Relaxed structures: Fm-3m SrS(100) on P-3m1 BaMg2Sb2(0001)

8 cells of SrS(100) on 7 of BaMg2Sb2(0001), with [01-1] along [1-100]; the film is strained by −1.9% and −2.9% in the plane and +1.0% along its normal. The learned potential PET-MAD placed the film on the substrate, for up to three pairs of terminations. DFT then relaxed up to 6 Å on each side of the interface, with the rest of the substrate held and the rest of the film rigid, and the same atoms of each slab alone.

The interface (21 Ba, 42 Mg, 48 S, 42 Sb and 48 Sr atoms), relaxed in r2SCAN+rVV10:
201
Lattice="0 8.2721 0 -16.7156 -4.136 0 0 0 53.76" pbc="T T F"
Mg -14.332 -2.755 6.932
Mg -11.944 1.381 6.932
Mg -7.168 1.381 6.932
Mg -2.392 1.381 6.932
Mg -9.556 5.517 6.932
Mg -4.78 5.517 6.932
Mg -0.004 5.517 6.932
Sb -11.942 -1.378 7.465
Sb -7.166 -1.378 7.465
Sb -14.33 2.758 7.465
Sb -9.554 2.758 7.465
Sb -4.778 2.758 7.465
Sb -0.002 2.758 7.465
Sb -2.39 6.894 7.465
Ba -14.326 0.003 9.769
Ba -9.55 0.003 9.769
Ba -4.775 0.003 9.769
Ba 0.001 0.003 9.769
Ba -11.938 4.139 9.769
Ba -7.162 4.139 9.769
Ba -2.387 4.139 9.769
Sb -14.328 -2.757 11.952
Sb -11.94 1.379 11.952
Sb -7.164 1.379 11.952
Sb -2.388 1.379 11.952
Sb -9.552 5.515 11.952
Sb -4.776 5.515 11.952
Sb 0 5.515 11.952
Mg -11.94 -1.379 12.829
Mg -7.164 -1.379 12.829
Mg -14.328 2.757 12.829
Mg -9.552 2.757 12.829
Mg -4.776 2.757 12.829
Mg 0 2.757 12.829
Mg -2.388 6.893 12.829
Mg -14.328 -2.757 14.848
Mg -11.94 1.379 14.848
Mg -7.164 1.379 14.848
Mg -2.388 1.379 14.848
Mg -9.552 5.515 14.848
Mg -4.776 5.515 14.848
Mg 0 5.515 14.848
Sb -11.94 -1.379 15.725
Sb -7.164 -1.379 15.725
Sb -14.328 2.757 15.725
Sb -9.552 2.757 15.725
Sb -4.776 2.757 15.725
Sb 0 2.757 15.725
Sb -2.388 6.893 15.725
Ba -14.328 0 17.913
Ba -9.552 0 17.913
Ba -4.776 0 17.913
Ba 0 0 17.913
Ba -11.94 4.136 17.913
Ba -7.164 4.136 17.913
Ba -2.388 4.136 17.913
Sb -14.328 -2.757 20.101
Sb -11.94 1.379 20.101
Sb -7.164 1.379 20.101
Sb -2.388 1.379 20.101
Sb -9.552 5.515 20.101
Sb -4.776 5.515 20.101
Sb 0 5.515 20.101
Mg -11.94 -1.379 20.978
Mg -7.164 -1.379 20.978
Mg -14.328 2.757 20.978
Mg -9.552 2.757 20.978
Mg -4.776 2.757 20.978
Mg 0 2.757 20.978
Mg -2.388 6.893 20.978
Mg -14.328 -2.757 22.997
Mg -11.94 1.379 22.997
Mg -7.164 1.379 22.997
Mg -2.388 1.379 22.997
Mg -9.552 5.515 22.997
Mg -4.776 5.515 22.997
Mg 0 5.515 22.997
Sb -11.94 -1.379 23.874
Sb -7.164 -1.379 23.874
Sb -14.328 2.757 23.874
Sb -9.552 2.757 23.874
Sb -4.776 2.757 23.874
Sb 0 2.757 23.874
Sb -2.388 6.893 23.874
Ba -9.524 -0.006 26.019
Ba -4.794 -0.006 26.035
Ba -16.699 4.13 26.035
Ba -11.968 4.13 26.02
Ba -14.31 0.018 26.084
Ba -2.389 4.131 26.078
Ba -7.183 4.154 26.084
Sb -14.457 -2.753 28.271
Sb -11.711 1.372 28.265
Sb -7.035 1.383 28.272
Sb -2.389 1.382 28.259
Sb -9.781 5.508 28.265
Sb -16.597 1.407 28.371
Sb -4.895 5.543 28.372
Mg -2.388 6.916 28.722
Mg -12.229 -1.293 29.096
Mg -7.591 -1.253 29.092
Mg -9.264 2.843 29.096
Mg -4.674 2.807 29.131
Mg -0.103 2.807 29.13
Mg -13.898 2.884 29.095
S -12.785 -1.166 31.642
S -8.532 -1.152 31.616
Sr -10.787 0.911 31.625
S -12.963 2.984 31.616
S -8.71 2.97 31.643
Sr -10.707 5.047 31.625
Sr -14.961 -3.215 31.703
Sr -15.034 0.907 31.664
Sr -6.535 0.921 31.704
Sr -2.39 0.892 31.719
S -4.466 2.956 31.69
S -0.314 2.956 31.689
Sr -6.462 5.043 31.665
Sr -2.39 5.073 31.675
S -4.44 7.152 31.863
S -0.34 7.152 31.862
S -14.913 -3.207 34.726
Sr -12.828 -1.155 34.7
Sr -8.64 -1.155 34.682
S -14.922 0.898 34.694
S -10.751 0.914 34.665
S -6.583 0.929 34.727
Sr -12.856 2.981 34.682
Sr -8.667 2.981 34.701
Sr -4.477 2.976 34.733
Sr -0.303 2.976 34.733
S -6.574 5.034 34.694
S -2.39 5.026 34.713
S -10.745 5.05 34.665
Sr -4.47 7.12 34.746
Sr -0.31 7.12 34.746
S -2.39 0.936 34.76
Sr -14.927 -3.222 37.741
S -12.837 -1.154 37.741
S -8.659 -1.154 37.741
Sr -14.927 0.914 37.741
Sr -10.748 0.914 37.741
Sr -6.569 0.914 37.741
Sr -2.39 0.914 37.741
S -12.837 2.982 37.741
S -8.659 2.982 37.741
S -4.48 2.982 37.741
S -0.301 2.982 37.741
Sr -10.748 5.05 37.741
Sr -6.569 5.05 37.741
Sr -2.39 5.05 37.741
S -4.48 7.118 37.741
S -0.301 7.118 37.741
S -14.927 -3.222 40.783
Sr -12.837 -1.154 40.783
Sr -8.659 -1.154 40.783
S -14.927 0.914 40.783
S -10.748 0.914 40.783
S -6.569 0.914 40.783
S -2.39 0.914 40.783
Sr -12.837 2.982 40.783
Sr -8.659 2.982 40.783
Sr -4.48 2.982 40.783
Sr -0.301 2.982 40.783
S -10.748 5.05 40.783
S -6.569 5.05 40.783
S -2.39 5.05 40.783
Sr -4.48 7.118 40.783
Sr -0.301 7.118 40.783
Sr -14.924 -3.219 43.827
S -12.834 -1.149 43.809
S -8.655 -1.149 43.809
Sr -14.924 0.917 43.827
Sr -10.745 0.917 43.827
Sr -6.566 0.917 43.827
Sr -2.387 0.917 43.827
S -12.834 2.987 43.809
S -8.655 2.987 43.809
S -4.476 2.987 43.809
S -0.297 2.987 43.809
Sr -10.745 5.053 43.827
Sr -6.566 5.053 43.827
Sr -2.387 5.053 43.827
S -4.476 7.123 43.809
S -0.297 7.123 43.809
S -14.922 -3.218 46.838
Sr -12.832 -1.151 46.795
Sr -8.653 -1.151 46.795
S -14.922 0.918 46.838
S -10.743 0.918 46.838
S -6.564 0.918 46.838
S -2.385 0.918 46.838
Sr -12.832 2.985 46.795
Sr -8.653 2.985 46.795
Sr -4.475 2.985 46.795
Sr -0.296 2.985 46.795
S -10.743 5.054 46.838
S -6.564 5.054 46.838
S -2.385 5.054 46.838
Sr -4.475 7.121 46.795
Sr -0.296 7.121 46.795

The strained slab of Fm-3m SrS(100) alone (48 S and 48 Sr atoms), relaxed in r2SCAN+rVV10:
96
Lattice="0 8.2721 0 -16.7156 -4.136 0 0 0 28.8" pbc="T T F"
S -12.834 -1.159 6.823
S -8.656 -1.158 6.823
S -12.834 2.979 6.824
S -8.656 2.978 6.826
S -4.476 2.978 6.824
S -0.298 2.978 6.823
S -4.477 7.114 6.822
S -0.297 7.114 6.823
Sr -14.923 -3.227 6.867
Sr -14.923 0.91 6.867
Sr -10.745 0.909 6.868
Sr -6.566 0.91 6.869
Sr -2.387 0.909 6.867
Sr -10.744 5.045 6.869
Sr -6.567 5.046 6.867
Sr -2.386 5.046 6.868
Sr -12.838 -1.158 9.836
Sr -8.657 -1.159 9.836
Sr -12.837 2.977 9.836
Sr -8.659 2.978 9.837
Sr -4.479 2.977 9.835
Sr -0.3 2.977 9.836
Sr -4.479 7.113 9.836
Sr -0.3 7.113 9.836
S -14.927 -3.226 9.854
S -14.926 0.91 9.854
S -10.748 0.911 9.855
S -6.569 0.911 9.854
S -2.39 0.91 9.853
S -10.748 5.046 9.856
S -6.569 5.047 9.855
S -2.39 5.046 9.854
Sr -14.927 -3.229 12.881
S -12.838 -1.161 12.881
S -8.659 -1.161 12.881
Sr -14.927 0.907 12.881
Sr -10.748 0.907 12.881
Sr -6.569 0.907 12.881
Sr -2.39 0.907 12.881
S -12.838 2.975 12.881
S -8.659 2.975 12.881
S -4.48 2.975 12.881
S -0.301 2.975 12.881
Sr -10.748 5.043 12.881
Sr -6.569 5.043 12.881
Sr -2.39 5.043 12.881
S -4.48 7.111 12.881
S -0.301 7.112 12.881
S -14.927 -3.229 15.923
Sr -12.838 -1.161 15.923
Sr -8.659 -1.161 15.923
S -14.927 0.907 15.923
S -10.748 0.907 15.923
S -6.569 0.907 15.923
S -2.39 0.907 15.923
Sr -12.838 2.975 15.923
Sr -8.659 2.975 15.923
Sr -4.48 2.975 15.923
Sr -0.301 2.975 15.923
S -10.748 5.043 15.923
S -6.569 5.043 15.923
S -2.39 5.043 15.923
Sr -4.48 7.111 15.923
Sr -0.301 7.112 15.923
S -12.834 -1.155 18.949
S -8.655 -1.155 18.949
S -12.834 2.981 18.949
S -8.655 2.981 18.949
S -4.476 2.981 18.949
S -0.297 2.981 18.949
S -4.476 7.117 18.949
S -0.297 7.117 18.949
Sr -14.924 -3.225 18.966
Sr -14.924 0.911 18.966
Sr -10.745 0.911 18.966
Sr -6.566 0.911 18.966
Sr -2.387 0.911 18.966
Sr -10.745 5.047 18.966
Sr -6.566 5.047 18.966
Sr -2.387 5.047 18.966
Sr -12.833 -1.157 21.935
Sr -8.654 -1.157 21.935
Sr -12.833 2.979 21.935
Sr -8.654 2.979 21.935
Sr -4.475 2.979 21.935
Sr -0.296 2.979 21.935
Sr -4.475 7.115 21.935
Sr -0.296 7.115 21.935
S -14.922 -3.224 21.978
S -14.922 0.912 21.978
S -10.743 0.912 21.978
S -6.564 0.912 21.978
S -2.385 0.912 21.978
S -10.743 5.048 21.978
S -6.564 5.048 21.978
S -2.385 5.048 21.978
